Relaxed structures from a DFT study of an adlayer of CH3C on Si-terminated tetragonal WSi2(112)

They can include metastable forms and reference structures, such as a clean host or a free molecule. Learned potentials proposed many of the starting structures, and made any amorphous part.

A slab (C14H21Si60W24), relaxed in rev-vdW-DF2 with the first 48 atoms held:
119
Lattice="12.8777 0 0 -3.2607 9.6582 0 0 0 25" pbc="T T F"
Si 3.079 3.092 6
Si 9.518 3.092 6
Si -0.154 6.311 6
Si 6.285 6.311 6
Si 3.051 9.531 6
Si 9.49 9.531 6
Si 5.51 2.3 6.67
Si 11.949 2.3 6.67
Si 2.276 5.519 6.67
Si 8.715 5.519 6.67
Si -0.957 8.739 6.67
Si 5.482 8.739 6.67
W 1.479 1.485 7.322
W 7.918 1.485 7.322
W 4.685 4.705 7.322
W 11.124 4.705 7.322
W 1.451 7.924 7.322
W 7.89 7.924 7.322
Si 3.887 0.671 7.973
Si 10.326 0.671 7.973
Si 0.654 3.89 7.973
Si 7.093 3.89 7.973
Si 3.86 7.109 7.973
Si 10.299 7.109 7.973
Si 3.085 3.098 8.643
Si 9.524 3.098 8.643
Si -0.148 6.317 8.643
Si 6.29 6.317 8.643
Si 3.057 9.537 8.643
Si 9.496 9.537 8.643
W 5.493 2.283 9.294
W 11.932 2.283 9.294
W 2.26 5.503 9.294
W 8.699 5.503 9.294
W -0.973 8.722 9.294
W 5.465 8.722 9.294
Si 1.462 1.468 9.946
Si 7.901 1.468 9.946
Si 4.668 4.688 9.946
Si 11.107 4.688 9.946
Si 1.435 7.907 9.946
Si 7.874 7.907 9.946
Si 3.893 0.676 10.616
Si 10.332 0.676 10.616
Si 0.66 3.896 10.616
Si 7.099 3.896 10.616
Si 3.866 7.115 10.616
Si 10.304 7.115 10.616
W 9.535 3.092 11.305
W -0.173 6.339 11.307
W 6.277 6.29 11.309
W 3.066 9.523 11.305
W 9.483 9.536 11.29
W 3.1 3.113 11.389
Si 5.515 2.293 11.935
Si 2.265 5.512 11.923
Si 8.722 5.498 11.923
Si 5.467 8.732 11.931
Si 11.939 2.277 11.971
Si -1.011 8.757 11.972
Si 7.866 7.875 12.531
Si 1.49 1.544 12.557
Si 1.392 7.974 12.631
Si 7.951 1.49 12.651
Si 4.688 4.716 12.722
Si 11.176 4.707 12.663
W 3.879 0.68 13.197
W 10.354 0.657 13.189
W 0.624 3.934 13.187
W 7.168 3.888 13.188
W 3.861 7.139 13.192
W 10.273 7.136 13.195
Si 9.553 3.163 13.901
Si -0.15 6.333 13.934
Si 6.156 6.426 13.921
Si 2.87 9.538 13.91
Si 9.169 9.21 14.03
Si 3.12 3.027 14.084
Si 5.848 2.24 14.445
Si 2.178 5.705 14.387
Si 8.831 5.5 14.462
Si 5.628 8.731 14.488
Si -0.488 2.1 14.584
Si -1.168 9.235 14.63
C 10.566 2.069 15.023
C 7.092 5.288 15.016
C -1.23 7.403 15.03
C 3.879 8.497 15.038
C 1.937 4.015 15.053
C 4.21 2.001 15.151
C 0.52 0.551 15.32
H 8.836 1.735 16.323
C 9.936 1.81 16.388
H 5.524 4.668 16.391
C 6.589 4.963 16.409
H -1.604 5.702 16.354
C -1.52 6.803 16.404
C 3.422 8.166 16.445
C 1.519 3.832 16.502
H 2.35 7.901 16.47
C 3.903 1.597 16.577
H 2.836 1.384 16.735
H 1.164 2.812 16.713
C 0.145 0.208 16.793
H 4.464 0.684 16.845
H 10.295 0.864 16.823
H 0.692 4.522 16.751
H 10.407 7.176 16.816
H 3.986 7.307 16.85
H 7.158 4.126 16.851
H 8.98 9.091 16.888
H 10.172 2.619 17.104
H 6.683 5.827 17.09
H -0.723 7.045 17.131
H 3.572 9.016 17.134
H 2.347 4.043 17.2
H -0.225 1.098 17.327
H 4.196 2.386 17.292
H -2.24 9.508 17.355

A slab (C16H24Si60W24), relaxed in rev-vdW-DF2 with the first 48 atoms held:
124
Lattice="12.8777 0 0 -3.2607 9.6582 0 0 0 25" pbc="T T F"
Si 3.079 3.092 6
Si 9.518 3.092 6
Si -0.154 6.311 6
Si 6.285 6.311 6
Si 3.051 9.531 6
Si 9.49 9.531 6
Si 5.51 2.3 6.67
Si 11.949 2.3 6.67
Si 2.276 5.519 6.67
Si 8.715 5.519 6.67
Si -0.957 8.739 6.67
Si 5.482 8.739 6.67
W 1.479 1.485 7.322
W 7.918 1.485 7.322
W 4.685 4.705 7.322
W 11.124 4.705 7.322
W 1.451 7.924 7.322
W 7.89 7.924 7.322
Si 3.887 0.671 7.973
Si 10.326 0.671 7.973
Si 0.654 3.89 7.973
Si 7.093 3.89 7.973
Si 3.86 7.109 7.973
Si 10.299 7.109 7.973
Si 3.085 3.098 8.643
Si 9.524 3.098 8.643
Si -0.148 6.317 8.643
Si 6.29 6.317 8.643
Si 3.057 9.537 8.643
Si 9.496 9.537 8.643
W 5.493 2.283 9.294
W 11.932 2.283 9.294
W 2.26 5.503 9.294
W 8.699 5.503 9.294
W -0.973 8.722 9.294
W 5.465 8.722 9.294
Si 1.462 1.468 9.946
Si 7.901 1.468 9.946
Si 4.668 4.688 9.946
Si 11.107 4.688 9.946
Si 1.435 7.907 9.946
Si 7.874 7.907 9.946
Si 3.893 0.676 10.616
Si 10.332 0.676 10.616
Si 0.66 3.896 10.616
Si 7.099 3.896 10.616
Si 3.866 7.115 10.616
Si 10.304 7.115 10.616
W 9.489 9.534 11.183
W 3.108 3.109 11.297
W 9.535 3.108 11.285
W 3.052 9.515 11.318
W -0.159 6.339 11.401
W 6.289 6.318 11.372
Si 5.493 2.284 11.886
Si 2.281 5.513 11.932
Si 11.965 2.246 11.976
Si 8.688 5.509 11.957
Si 5.472 8.713 11.98
Si -1.054 8.751 12.001
Si 1.472 1.542 12.494
Si 7.926 8.004 12.511
Si 7.94 1.49 12.603
Si 4.721 4.707 12.67
Si 11.161 4.726 12.674
Si 1.38 7.952 12.72
W 10.298 0.713 13.128
W 3.825 0.718 13.205
W 7.145 3.82 13.178
W 0.689 3.857 13.167
W 10.199 7.137 13.233
W 3.912 7.104 13.257
Si 9.55 3.183 13.841
Si 2.934 3.153 13.88
Si 2.823 9.53 13.865
Si -0.313 6.498 14.126
Si 6.245 6.61 14.169
Si 5.609 2.292 14.358
Si 2.329 5.564 14.409
Si -0.596 1.975 14.496
Si 8.78 5.43 14.49
Si -1.456 9.301 14.537
Si 8.563 8.796 14.666
Si 5.65 9.033 14.69
C 10.5 2.091 14.992
C 3.934 2.186 15.05
C 7.021 5.141 15.004
C 0.628 5.219 15.016
C 3.891 8.651 15.05
C -1.387 7.577 15.137
C 0.208 0.436 15.357
C 7 8.11 15.552
H 5.43 4.461 16.315
C 6.53 4.561 16.326
H 8.798 1.853 16.355
C 9.903 1.905 16.377
C 0.387 4.761 16.445
H 2.258 8.094 16.388
C 3.331 8.352 16.436
C 3.611 1.956 16.51
H 6.951 3.552 16.485
C -1.865 7.138 16.511
H -0.603 4.285 16.55
H -2.013 6.047 16.574
H 2.531 1.882 16.688
H 1.139 4.009 16.744
H 10.261 0.976 16.848
H 10.04 7.594 16.762
C 0.335 0.664 16.888
H 4.073 1.022 16.873
H 3.851 7.5 16.903
C 6.998 7.645 16.993
H 0.549 1.719 17.131
H 10.179 2.736 17.053
H 3.993 2.781 17.139
H 3.435 9.22 17.112
H 6.796 5.161 17.206
H 0.441 5.588 17.174
H 7.819 6.938 17.201
H 6.052 7.173 17.298
H -1.152 7.432 17.304
H 1.125 0.057 17.355
H 12.273 0.417 17.407
H 7.149 8.51 17.663

A slab (C16H24Si60W24), relaxed in rev-vdW-DF2 with the first 48 atoms held:
124
Lattice="12.8777 0 0 -3.2607 9.6582 0 0 0 25" pbc="T T F"
Si 3.079 3.092 6
Si 9.518 3.092 6
Si -0.154 6.311 6
Si 6.285 6.311 6
Si 3.051 9.531 6
Si 9.49 9.531 6
Si 5.51 2.3 6.67
Si 11.949 2.3 6.67
Si 2.276 5.519 6.67
Si 8.715 5.519 6.67
Si -0.957 8.739 6.67
Si 5.482 8.739 6.67
W 1.479 1.485 7.322
W 7.918 1.485 7.322
W 4.685 4.705 7.322
W 11.124 4.705 7.322
W 1.451 7.924 7.322
W 7.89 7.924 7.322
Si 3.887 0.671 7.973
Si 10.326 0.671 7.973
Si 0.654 3.89 7.973
Si 7.093 3.89 7.973
Si 3.86 7.109 7.973
Si 10.299 7.109 7.973
Si 3.085 3.098 8.643
Si 9.524 3.098 8.643
Si -0.148 6.317 8.643
Si 6.29 6.317 8.643
Si 3.057 9.537 8.643
Si 9.496 9.537 8.643
W 5.493 2.283 9.294
W 11.932 2.283 9.294
W 2.26 5.503 9.294
W 8.699 5.503 9.294
W -0.973 8.722 9.294
W 5.465 8.722 9.294
Si 1.462 1.468 9.946
Si 7.901 1.468 9.946
Si 4.668 4.688 9.946
Si 11.107 4.688 9.946
Si 1.435 7.907 9.946
Si 7.874 7.907 9.946
Si 3.893 0.676 10.616
Si 10.332 0.676 10.616
Si 0.66 3.896 10.616
Si 7.099 3.896 10.616
Si 3.866 7.115 10.616
Si 10.304 7.115 10.616
W 9.515 3.083 11.229
W -0.146 6.329 11.228
W 3.066 3.112 11.343
W 6.309 6.3 11.332
W 3.058 9.524 11.292
W 9.48 9.552 11.411
Si 5.479 2.303 11.894
Si 2.258 5.498 11.893
Si 5.492 8.705 11.913
Si 11.887 2.343 11.993
Si 8.74 5.448 11.997
Si -0.989 8.692 12.024
Si 7.908 1.483 12.462
Si 11.162 4.763 12.489
Si 1.421 8.011 12.502
Si 1.43 1.526 12.713
Si 4.653 4.741 12.724
Si 7.991 7.902 12.717
W 3.89 0.712 13.186
W 10.257 0.726 13.194
W 7.11 3.837 13.19
W 0.62 4.001 13.222
W 10.364 7.006 13.244
W 3.874 7.141 13.226
Si 2.878 9.615 13.846
Si 6.233 6.377 13.9
Si 2.781 3.148 13.966
Si 12.812 0.057 14.126
Si 8.995 2.608 14.282
Si 1.75 6.259 14.28
Si 5.52 2.396 14.377
Si 5.62 8.741 14.379
Si 9.014 5.256 14.577
Si -0.576 8.546 14.553
Si -0.757 5.755 14.72
Si 11.582 2.907 14.757
C 11.583 1.078 15.05
C 7.206 5.277 15.016
C 3.908 8.679 15.011
C 3.851 2.171 15.07
C -2.368 8.45 15.055
C 9.906 3.726 15.42
C -0.132 4.138 15.416
C 0.4 7.092 15.384
H 5.494 4.88 16.321
C 11.055 0.624 16.414
C 6.594 4.97 16.378
H 7.612 9.195 16.441
C 3.546 1.77 16.499
H 9.065 7.673 16.507
C 10.11 8.022 16.462
C 3.626 8.59 16.5
H 10.083 1.099 16.635
H 2.552 1.3 16.585
C 0.763 3.967 16.618
H 1.659 4.615 16.599
H 1.128 2.929 16.675
H 2.567 8.746 16.737
H 6.973 4.017 16.783
H -2.15 7.174 16.802
H 4.286 1.037 16.862
C 10.026 3.899 16.94
C 0.594 7.227 16.91
H 3.922 7.606 16.901
H 6.824 5.761 17.115
H 4.203 9.354 17.051
H 11.746 0.876 17.238
H 3.574 2.635 17.184
H 10.533 4.849 17.187
H 0.585 8.283 17.23
H -2.648 8.83 17.207
H 1.54 6.792 17.264
H 10.604 3.097 17.424
H 9.034 3.924 17.417
H -0.213 6.725 17.47
H 0.22 4.181 17.556

A slab (C16H24Si60W24), relaxed in rev-vdW-DF2 with the first 48 atoms held:
124
Lattice="12.8777 0 0 -3.2607 9.6582 0 0 0 25" pbc="T T F"
Si 3.079 3.092 6
Si 9.518 3.092 6
Si -0.154 6.311 6
Si 6.285 6.311 6
Si 3.051 9.531 6
Si 9.49 9.531 6
Si 5.51 2.3 6.67
Si 11.949 2.3 6.67
Si 2.276 5.519 6.67
Si 8.715 5.519 6.67
Si -0.957 8.739 6.67
Si 5.482 8.739 6.67
W 1.479 1.485 7.322
W 7.918 1.485 7.322
W 4.685 4.705 7.322
W 11.124 4.705 7.322
W 1.451 7.924 7.322
W 7.89 7.924 7.322
Si 3.887 0.671 7.973
Si 10.326 0.671 7.973
Si 0.654 3.89 7.973
Si 7.093 3.89 7.973
Si 3.86 7.109 7.973
Si 10.299 7.109 7.973
Si 3.085 3.098 8.643
Si 9.524 3.098 8.643
Si -0.148 6.317 8.643
Si 6.29 6.317 8.643
Si 3.057 9.537 8.643
Si 9.496 9.537 8.643
W 5.493 2.283 9.294
W 11.932 2.283 9.294
W 2.26 5.503 9.294
W 8.699 5.503 9.294
W -0.973 8.722 9.294
W 5.465 8.722 9.294
Si 1.462 1.468 9.946
Si 7.901 1.468 9.946
Si 4.668 4.688 9.946
Si 11.107 4.688 9.946
Si 1.435 7.907 9.946
Si 7.874 7.907 9.946
Si 3.893 0.676 10.616
Si 10.332 0.676 10.616
Si 0.66 3.896 10.616
Si 7.099 3.896 10.616
Si 3.866 7.115 10.616
Si 10.304 7.115 10.616
W 9.489 9.534 11.183
W 3.108 3.108 11.297
W 9.535 3.108 11.285
W 3.052 9.515 11.318
W -0.159 6.339 11.401
W 6.289 6.317 11.372
Si 5.493 2.284 11.886
Si 2.28 5.513 11.932
Si 11.965 2.246 11.976
Si 8.689 5.51 11.957
Si 5.473 8.713 11.98
Si -1.054 8.751 12.001
Si 1.472 1.542 12.493
Si 7.926 8.004 12.512
Si 7.94 1.49 12.603
Si 4.721 4.707 12.671
Si 11.161 4.726 12.674
Si 1.38 7.952 12.72
W 10.298 0.713 13.127
W 3.825 0.717 13.205
W 7.145 3.82 13.178
W 0.689 3.857 13.167
W 10.199 7.138 13.234
W 3.912 7.104 13.256
Si 9.549 3.183 13.841
Si 2.933 3.152 13.881
Si 2.824 9.53 13.865
Si -0.313 6.499 14.126
Si 6.245 6.609 14.169
Si 5.61 2.292 14.357
Si 2.329 5.563 14.409
Si -0.596 1.975 14.495
Si 8.78 5.431 14.49
Si -1.456 9.302 14.537
Si 8.563 8.797 14.666
Si 5.651 9.033 14.69
C 10.499 2.092 14.991
C 7.023 5.141 15.004
C 0.627 5.219 15.016
C 3.892 8.65 15.05
C 3.936 2.186 15.05
C -1.386 7.578 15.137
C 0.209 0.437 15.357
C 7.001 8.11 15.552
H 5.433 4.465 16.319
C 6.533 4.562 16.327
H 8.796 1.853 16.354
C 9.902 1.905 16.376
C 0.389 4.759 16.445
H 2.26 8.09 16.389
C 3.332 8.35 16.436
C 3.616 1.953 16.51
H 6.951 3.552 16.486
C -1.862 7.139 16.512
H -0.601 4.283 16.553
H -2.008 6.048 16.576
H 2.537 1.876 16.691
H 1.141 4.007 16.741
H 10.258 0.974 16.847
H 10.042 7.593 16.764
C 0.335 0.668 16.889
H 4.082 1.02 16.871
H 3.852 7.497 16.901
C 6.999 7.645 16.993
H 0.555 1.722 17.129
H 10.177 2.734 17.053
H 3.997 2.778 17.139
H 3.437 9.216 17.114
H 6.801 5.161 17.207
H 0.446 5.586 17.174
H 7.82 6.938 17.202
H 6.052 7.174 17.3
H -1.149 7.434 17.304
H 1.12 0.056 17.357
H 12.27 0.429 17.407
H 7.151 8.511 17.662

A slab (C16H24Si60W24), relaxed in rev-vdW-DF2 with the first 48 atoms held:
124
Lattice="12.8777 0 0 -3.2607 9.6582 0 0 0 25" pbc="T T F"
Si 3.079 3.092 6
Si 9.518 3.092 6
Si -0.154 6.311 6
Si 6.285 6.311 6
Si 3.051 9.531 6
Si 9.49 9.531 6
Si 5.51 2.3 6.67
Si 11.949 2.3 6.67
Si 2.276 5.519 6.67
Si 8.715 5.519 6.67
Si -0.957 8.739 6.67
Si 5.482 8.739 6.67
W 1.479 1.485 7.322
W 7.918 1.485 7.322
W 4.685 4.705 7.322
W 11.124 4.705 7.322
W 1.451 7.924 7.322
W 7.89 7.924 7.322
Si 3.887 0.671 7.973
Si 10.326 0.671 7.973
Si 0.654 3.89 7.973
Si 7.093 3.89 7.973
Si 3.86 7.109 7.973
Si 10.299 7.109 7.973
Si 3.085 3.098 8.643
Si 9.524 3.098 8.643
Si -0.148 6.317 8.643
Si 6.29 6.317 8.643
Si 3.057 9.537 8.643
Si 9.496 9.537 8.643
W 5.493 2.283 9.294
W 11.932 2.283 9.294
W 2.26 5.503 9.294
W 8.699 5.503 9.294
W -0.973 8.722 9.294
W 5.465 8.722 9.294
Si 1.462 1.468 9.946
Si 7.901 1.468 9.946
Si 4.668 4.688 9.946
Si 11.107 4.688 9.946
Si 1.435 7.907 9.946
Si 7.874 7.907 9.946
Si 3.893 0.676 10.616
Si 10.332 0.676 10.616
Si 0.66 3.896 10.616
Si 7.099 3.896 10.616
Si 3.866 7.115 10.616
Si 10.304 7.115 10.616
W -0.143 6.322 11.184
W 3.084 3.112 11.345
W 9.512 3.091 11.279
W 6.302 6.305 11.337
W 3.066 9.517 11.317
W 9.48 9.552 11.384
Si 5.461 2.283 11.937
Si 11.93 2.295 11.948
Si 2.236 5.533 11.906
Si 5.476 8.692 11.93
Si 8.706 5.481 11.95
Si -0.959 8.698 12.008
Si 11.153 4.78 12.398
Si 7.915 1.469 12.543
Si 1.43 7.937 12.571
Si 4.685 4.727 12.654
Si 7.97 7.908 12.706
Si 1.502 1.553 12.768
W 0.591 3.973 13.129
W 3.885 0.667 13.214
W 10.316 0.72 13.221
W 7.14 3.846 13.24
W 10.338 7.042 13.156
W 3.874 7.081 13.3
Si 2.88 9.609 13.861
Si 9.328 2.884 13.98
Si 6.269 6.356 13.95
Si 12.864 0.001 14.069
Si 2.829 3.692 14.197
Si 5.425 2.41 14.426
Si 1.527 5.989 14.391
Si 5.607 8.775 14.394
Si 9.089 5.373 14.513
Si 11.899 2.807 14.606
Si -1.033 5.513 14.608
Si -0.608 8.401 14.597
C 3.23 5.494 14.918
C 11.657 1.028 15.03
C 3.674 2.21 14.975
C 7.311 5.272 15.05
C -2.401 8.375 15.034
C 3.913 8.736 15.062
C 10.545 4.143 15.36
C 0.156 6.803 15.457
H 2.167 1.428 16.322
C 11.137 0.652 16.412
C 3.226 1.741 16.355
C 3.75 5.576 16.35
H 4.713 6.096 16.431
H 8.909 7.649 16.381
C 9.98 7.911 16.394
C 6.974 4.845 16.47
C 3.612 8.873 16.546
H 7.625 9.24 16.478
H 10.204 1.195 16.631
H 5.975 4.401 16.553
H 3.812 0.871 16.696
H -2.363 7 16.713
H 7.682 4.075 16.811
H 3.884 4.572 16.789
H 2.532 8.833 16.758
H 7.231 0.196 16.908
C 10.351 3.945 16.877
H 3.049 6.112 17.006
C 0.417 6.854 16.966
H 3.312 2.523 17.131
H 9.601 3.176 17.117
H 11.863 0.886 17.212
H 7.035 5.69 17.183
H 1.204 7.579 17.224
H 4.108 8.105 17.155
H -2.746 8.667 17.186
H 11.293 3.635 17.36
H 10.022 4.88 17.361
H 0.735 5.872 17.358
H -0.481 7.156 17.526

A slab (C20H30Si60W24), relaxed in rev-vdW-DF2 with the first 48 atoms held:
134
Lattice="12.8777 0 0 -3.2607 9.6582 0 0 0 25" pbc="T T F"
Si 3.079 3.092 6
Si 9.518 3.092 6
Si -0.154 6.311 6
Si 6.285 6.311 6
Si 3.051 9.531 6
Si 9.49 9.531 6
Si 5.51 2.3 6.67
Si 11.949 2.3 6.67
Si 2.276 5.519 6.67
Si 8.715 5.519 6.67
Si -0.957 8.739 6.67
Si 5.482 8.739 6.67
W 1.479 1.485 7.322
W 7.918 1.485 7.322
W 4.685 4.705 7.322
W 11.124 4.705 7.322
W 1.451 7.924 7.322
W 7.89 7.924 7.322
Si 3.887 0.671 7.973
Si 10.326 0.671 7.973
Si 0.654 3.89 7.973
Si 7.093 3.89 7.973
Si 3.86 7.109 7.973
Si 10.299 7.109 7.973
Si 3.085 3.098 8.643
Si 9.524 3.098 8.643
Si -0.148 6.317 8.643
Si 6.29 6.317 8.643
Si 3.057 9.537 8.643
Si 9.496 9.537 8.643
W 5.493 2.283 9.294
W 11.932 2.283 9.294
W 2.26 5.503 9.294
W 8.699 5.503 9.294
W -0.973 8.722 9.294
W 5.465 8.722 9.294
Si 1.462 1.468 9.946
Si 7.901 1.468 9.946
Si 4.668 4.688 9.946
Si 11.107 4.688 9.946
Si 1.435 7.907 9.946
Si 7.874 7.907 9.946
Si 3.893 0.676 10.616
Si 10.332 0.676 10.616
Si 0.66 3.896 10.616
Si 7.099 3.896 10.616
Si 3.866 7.115 10.616
Si 10.304 7.115 10.616
W 9.524 3.071 11.192
W -0.147 6.319 11.193
W 3.064 3.114 11.344
W 6.315 6.33 11.304
W 3.081 9.546 11.34
W 9.49 9.549 11.381
Si 2.213 5.519 11.892
Si 5.47 8.717 11.921
Si 5.49 2.287 11.966
Si 11.882 2.314 11.998
Si 8.739 5.434 11.984
Si -0.96 8.695 12.02
Si 11.151 4.759 12.445
Si 1.454 7.96 12.527
Si 7.995 1.588 12.623
Si 4.643 4.703 12.732
Si 7.999 7.918 12.667
Si 1.484 1.562 12.775
W 10.338 0.641 13.207
W 3.905 0.669 13.186
W 7.011 3.926 13.158
W 0.576 3.976 13.187
W 10.376 7.016 13.216
W 3.897 7.074 13.218
Si 6.307 6.395 13.853
Si 2.863 9.619 13.921
Si 0.02 0.077 14.086
Si 2.84 3.542 14.094
Si 9.046 5.166 14.443
Si 1.718 6.096 14.367
Si 5.564 8.729 14.383
Si 11.41 2.825 14.641
Si -0.52 8.505 14.576
Si 5.558 2.418 14.701
Si -0.806 5.701 14.693
C 3.393 5.366 14.759
Si 8.245 2.562 14.878
C 11.507 0.988 15.006
C 3.736 2.163 14.958
C -2.34 8.417 15.03
C 3.857 8.55 14.995
C 7.346 5.509 15.059
C -0.261 4.024 15.328
C 9.758 3.579 15.35
C 0.389 6.995 15.428
C 6.867 2.067 15.962
H 4.951 4.527 15.982
C 4.092 5.21 16.088
H 2.274 1.255 16.3
C 3.303 1.655 16.332
C 11.072 0.541 16.403
H 9.015 7.71 16.428
C 10.083 7.97 16.411
H 7.605 9.117 16.439
H 4.474 6.147 16.498
C 3.483 8.37 16.457
C 0.532 3.804 16.596
H 1.447 4.417 16.644
C 7.116 5.549 16.569
H 2.947 7.434 16.631
H 3.951 0.826 16.666
H 10.128 1.039 16.679
H 0.849 2.752 16.671
H -2.26 7.053 16.712
H 2.82 9.179 16.794
C 9.994 3.802 16.869
H 3.433 4.758 16.852
H 6.423 6.351 16.867
H 6.711 4.607 16.968
C 0.521 7.143 16.957
H 3.334 2.437 17.114
H 10.492 4.768 17.057
H 8.059 5.744 17.1
H 4.363 8.372 17.124
H 11.816 0.776 17.185
H 0.82 8.164 17.244
H -2.61 8.726 17.196
H 10.632 3.029 17.323
C 6.832 1.839 17.449
H 9.047 3.806 17.427
H 1.259 6.454 17.395
H -0.062 4.04 17.497
H -0.434 6.938 17.466
H 7.6 1.117 17.777
H 5.856 1.478 17.81
H 7.042 2.774 18.002

A slab (C20H30Si60W24), relaxed in rev-vdW-DF2 with the first 48 atoms held:
134
Lattice="12.8777 0 0 -3.2607 9.6582 0 0 0 25" pbc="T T F"
Si 3.079 3.092 6
Si 9.518 3.092 6
Si -0.154 6.311 6
Si 6.285 6.311 6
Si 3.051 9.531 6
Si 9.49 9.531 6
Si 5.51 2.3 6.67
Si 11.949 2.3 6.67
Si 2.276 5.519 6.67
Si 8.715 5.519 6.67
Si -0.957 8.739 6.67
Si 5.482 8.739 6.67
W 1.479 1.485 7.322
W 7.918 1.485 7.322
W 4.685 4.705 7.322
W 11.124 4.705 7.322
W 1.451 7.924 7.322
W 7.89 7.924 7.322
Si 3.887 0.671 7.973
Si 10.326 0.671 7.973
Si 0.654 3.89 7.973
Si 7.093 3.89 7.973
Si 3.86 7.109 7.973
Si 10.299 7.109 7.973
Si 3.085 3.098 8.643
Si 9.524 3.098 8.643
Si -0.148 6.317 8.643
Si 6.29 6.317 8.643
Si 3.057 9.537 8.643
Si 9.496 9.537 8.643
W 5.493 2.283 9.294
W 11.932 2.283 9.294
W 2.26 5.503 9.294
W 8.699 5.503 9.294
W -0.973 8.722 9.294
W 5.465 8.722 9.294
Si 1.462 1.468 9.946
Si 7.901 1.468 9.946
Si 4.668 4.688 9.946
Si 11.107 4.688 9.946
Si 1.435 7.907 9.946
Si 7.874 7.907 9.946
Si 3.893 0.676 10.616
Si 10.332 0.676 10.616
Si 0.66 3.896 10.616
Si 7.099 3.896 10.616
Si 3.866 7.115 10.616
Si 10.304 7.115 10.616
W 9.513 3.084 11.184
W -0.142 6.315 11.194
W 3.075 3.116 11.35
W 6.324 6.313 11.325
W 3.063 9.543 11.305
W 9.489 9.553 11.382
Si 2.227 5.514 11.888
Si 5.463 8.728 11.924
Si 5.483 2.298 11.965
Si 11.872 2.316 11.999
Si 8.726 5.428 12.018
Si -0.976 8.69 12.007
Si 7.939 1.579 12.487
Si 11.158 4.758 12.45
Si 1.442 7.944 12.501
Si 8.02 7.948 12.678
Si 1.479 1.547 12.761
Si 4.662 4.692 12.788
W 3.906 0.651 13.173
W 10.231 0.732 13.225
W 0.594 3.97 13.177
W 10.388 7.004 13.214
W 3.9 7.077 13.217
W 7.045 3.895 13.296
Si 6.341 6.455 13.861
Si 2.841 9.515 13.862
Si -0.009 0.064 14.107
Si 2.834 3.52 14.103
Si 1.744 6.079 14.358
Si 5.58 8.742 14.398
Si 5.46 2.266 14.484
Si 9.075 5.17 14.486
Si -0.519 8.495 14.551
Si 8.678 2.332 14.697
Si 11.481 2.846 14.669
C 3.424 5.349 14.742
Si -0.786 5.71 14.696
C 11.575 1.019 15.031
C 3.709 2.14 14.984
C -2.318 8.433 15.033
C 3.876 8.59 15.013
C 7.379 5.584 15.09
C -0.175 4.052 15.323
C 9.858 3.645 15.392
C 0.425 7.004 15.401
C 7.001 2.329 15.468
H 5.037 4.59 15.923
C 4.143 5.215 16.063
C 11.095 0.601 16.421
H 2.314 1.183 16.362
C 3.324 1.631 16.367
C 10.121 8.015 16.428
H 4.471 6.171 16.481
H 9.047 7.797 16.472
C 3.547 8.49 16.496
H 7.604 9.182 16.469
H 0.956 2.789 16.649
C 0.623 3.837 16.586
H 1.526 4.466 16.644
C 7.121 5.851 16.576
H 4.019 0.843 16.706
H 10.152 1.115 16.682
H 6.569 6.798 16.719
H -2.249 7.085 16.736
H 2.997 7.576 16.743
H 3.52 4.713 16.826
H 2.918 9.335 16.819
C 10.094 3.929 16.894
C 0.564 7.176 16.928
C 6.815 2.616 16.951
H 10.799 4.767 17.027
H 3.33 2.425 17.136
H 6.549 5.08 17.102
H 8.071 5.968 17.118
H 4.455 8.503 17.124
H 11.83 0.831 17.214
H 5.841 3.064 17.206
H 0.855 8.203 17.198
H -2.533 8.779 17.196
H 10.513 3.069 17.437
H 7.605 3.235 17.391
H 9.168 4.217 17.41
H 1.31 6.499 17.369
H -0.387 6.97 17.445
H 6.856 1.645 17.475
H 0.025 4.051 17.491
